Relaxed point defects in TaNb2N3 (P-6m2)

Each is one defect in a periodic cell, named by the atoms that it adds and removes. Nearby atoms may have rearranged, and its site needn't be the most stable one. Unless it was free, the lattice is the bulk crystal's, which may come from another functional.

Cu in place of one Ta atom (CuN36Nb24Ta11), relaxed in PBEsol:
72
Lattice="8.7937 5.077 0 -8.7937 5.077 0 2.9312 5.077 8.5879" pbc="T T T"
Cu 0 0 0
Ta -4.388 2.534 0
Ta 1.437 2.528 0.001
Ta 4.388 2.534 0
Ta 0 5.087 0
Ta 2.931 5.077 0.005
Ta 5.885 5.058 0.001
Ta 1.471 7.645 0.001
N -4.39 4.233 1.413
N -1.471 4.236 1.413
N 1.473 4.237 1.419
N 4.388 4.234 1.419
N -5.873 6.763 1.413
N -2.933 6.762 1.413
N 0 6.782 1.413
N 2.933 6.76 1.419
N 5.873 6.763 1.413
N 0 1.796 1.468
N -1.555 9.256 1.468
N 1.555 9.256 1.468
Nb 0 10.154 2.777
Nb 1.461 2.549 2.866
Nb -2.931 5.077 2.862
Nb 0.002 5.084 2.869
Nb 2.931 5.077 2.884
Nb 5.855 5.068 2.866
Nb -4.404 7.614 2.869
Nb -1.476 7.616 2.861
Nb 1.477 7.614 2.866
Nb 4.402 7.61 2.869
Nb 7.333 7.624 2.861
Nb 2.936 10.145 2.861
N -1.465 4.23 4.294
N 1.475 4.237 4.315
N 4.387 4.236 4.315
N -5.865 6.771 4.294
N -2.931 6.77 4.294
N 0.003 6.771 4.294
N 2.932 6.758 4.315
N 5.862 6.766 4.294
N -1.456 9.313 4.273
N 1.456 9.314 4.273
N 4.396 9.307 4.294
N -0.001 11.835 4.273
Nb -0.005 5.068 5.727
Nb -4.387 7.616 5.727
Nb -1.459 7.614 5.719
Nb 1.47 7.626 5.722
Nb 4.391 7.624 5.727
Nb 7.323 7.61 5.719
Nb -2.924 10.145 5.722
Nb 0 10.154 5.704
Nb 2.929 10.161 5.719
Nb 5.862 10.154 5.726
Nb 1.454 12.691 5.722
Nb 2.931 5.077 5.811
N 2.931 6.873 7.12
N -4.307 9.256 7.12
N 10.17 9.256 7.12
N 0.011 6.763 7.175
N 5.852 6.763 7.175
N -1.456 9.311 7.168
N 1.459 9.314 7.168
N 4.402 9.313 7.175
N 7.321 9.31 7.175
N -0.002 11.837 7.168
N 5.864 11.839 7.175
N 2.931 11.859 7.175
Ta 1.494 7.605 8.587
Ta -2.954 10.135 8.587
Ta 0 10.154 8.583
Ta 1.46 12.722 8.587

Cu in place of one Nb atom (CuN36Nb23Ta12), relaxed in PBEsol:
72
Lattice="8.7937 5.077 0 -8.7937 5.077 0 2.9312 5.077 8.5879" pbc="T T T"
Ta 1.462 2.548 0.002
Ta 2.931 5.077 0.003
Ta 5.857 5.069 0.002
Ta 1.476 7.615 0.002
Ta 0 10.154 0.091
N 0 1.788 1.372
N -4.389 4.234 1.423
N -1.472 4.236 1.423
N 1.47 4.235 1.429
N 4.391 4.233 1.429
N -5.87 6.765 1.428
N -2.932 6.761 1.423
N 0 6.778 1.428
N 2.932 6.764 1.429
N 5.87 6.765 1.428
N -1.548 9.26 1.372
N 1.549 9.26 1.372
Nb 1.439 2.521 2.866
Nb -2.931 5.077 2.859
Nb 0 5.082 2.864
Nb 2.931 5.077 2.869
Nb 5.89 5.063 2.866
Nb -4.401 7.613 2.864
Nb -1.464 7.647 2.864
Nb 1.464 7.647 2.866
Nb 4.401 7.613 2.864
Nb 7.354 7.598 2.864
Nb 2.903 10.14 2.864
Cu 0 10.154 2.881
N -1.471 4.234 4.284
N 1.473 4.235 4.291
N 4.39 4.236 4.291
N -2.931 6.763 4.284
N 0 6.778 4.287
N 2.931 6.761 4.291
N 5.87 6.765 4.287
N 8.794 6.861 4.344
N -1.545 9.263 4.344
N 1.544 9.262 4.344
N 4.402 9.311 4.284
N 2.924 11.842 4.287
Nb 0 10.154 5.643
Nb 0.002 5.082 5.726
Nb 2.931 5.077 5.743
Nb -4.403 7.615 5.726
Nb -1.475 7.615 5.72
Nb 1.476 7.614 5.725
Nb 4.401 7.611 5.726
Nb 7.333 7.624 5.72
Nb -2.938 10.146 5.725
Nb 2.936 10.146 5.72
Nb 5.862 10.154 5.72
Nb 1.462 12.703 5.725
N -1.458 9.311 7.147
N 1.459 9.313 7.147
N -0.001 11.838 7.147
N 0.002 6.771 7.166
N 2.932 6.758 7.186
N 5.863 6.767 7.166
N -4.407 9.313 7.186
N 4.396 9.308 7.165
N 7.328 9.307 7.165
N 10.269 9.314 7.186
N 2.929 11.847 7.166
N 5.863 11.847 7.165
Ta -1.459 7.614 8.584
Ta 1.469 7.626 8.586
Ta 7.323 7.611 8.584
Ta -2.924 10.146 8.586
Ta 0 10.154 8.571
Ta 2.93 10.161 8.584
Ta 1.455 12.69 8.586

Cu in place of one N atom (CuN35Nb24Ta12), relaxed in PBEsol:
72
Lattice="8.7937 5.077 0 -8.7937 5.077 0 2.9312 5.077 8.5879" pbc="T T T"
Ta -5.862 5.073 0
Ta -2.933 5.08 0.005
Ta 0.004 5.079 0
Ta 2.931 5.081 0
Ta 5.859 5.079 0
Ta -4.393 7.616 0.005
Ta -1.467 7.613 0.005
Ta 1.469 7.614 0
Ta 4.393 7.614 0
N 0 1.692 1.401
N -4.402 4.232 1.422
N 4.4 4.235 1.422
N -1.472 4.252 1.401
N 1.472 4.255 1.4
N -5.841 6.764 1.401
N -2.931 6.769 1.426
N 0.002 6.764 1.422
N 2.931 6.769 1.423
N 5.839 6.763 1.4
N -1.481 9.292 1.401
N 1.483 9.291 1.4
Nb 1.551 2.589 2.815
Nb 7.241 7.664 2.815
Nb 0.001 10.054 2.815
Nb -2.945 5.089 2.865
Nb -0.001 5.064 2.867
Nb 2.944 5.089 2.863
Nb 5.874 5.083 2.867
Nb -4.38 7.621 2.865
Nb -1.469 7.598 2.865
Nb 1.47 7.598 2.863
Nb 4.38 7.62 2.863
Nb 2.92 10.161 2.867
N 4.412 4.24 4.294
N -1.498 4.253 4.294
N 1.498 4.253 4.294
N -5.827 6.787 4.294
N -2.931 6.769 4.294
N 0 6.752 4.294
N 2.931 6.769 4.294
N 5.827 6.787 4.294
Cu 8.794 6.769 4.294
N -1.469 9.268 4.294
N 1.469 9.268 4.294
N 4.382 9.317 4.294
Nb 0.001 5.064 5.721
Nb 2.945 5.089 5.723
Nb -4.38 7.62 5.725
Nb -1.47 7.598 5.725
Nb 1.469 7.598 5.723
Nb 4.38 7.621 5.723
Nb -2.92 10.161 5.721
Nb 2.919 10.16 5.721
Nb 5.85 10.167 5.725
Nb 7.242 7.666 5.773
Nb -0.001 10.054 5.773
Nb 1.553 12.741 5.773
N -0.002 6.764 7.166
N 2.931 6.769 7.162
N 5.841 6.764 7.187
N -4.392 9.309 7.166
N -1.483 9.291 7.188
N 1.481 9.292 7.187
N 4.393 9.312 7.166
N 7.322 9.332 7.188
N 10.266 9.329 7.187
N 0 11.846 7.187
N 2.955 11.84 7.188
N 5.862 11.846 7.165
Ta 2.933 5.08 8.583
Ta 1.467 7.613 8.583
Ta 4.393 7.616 8.583
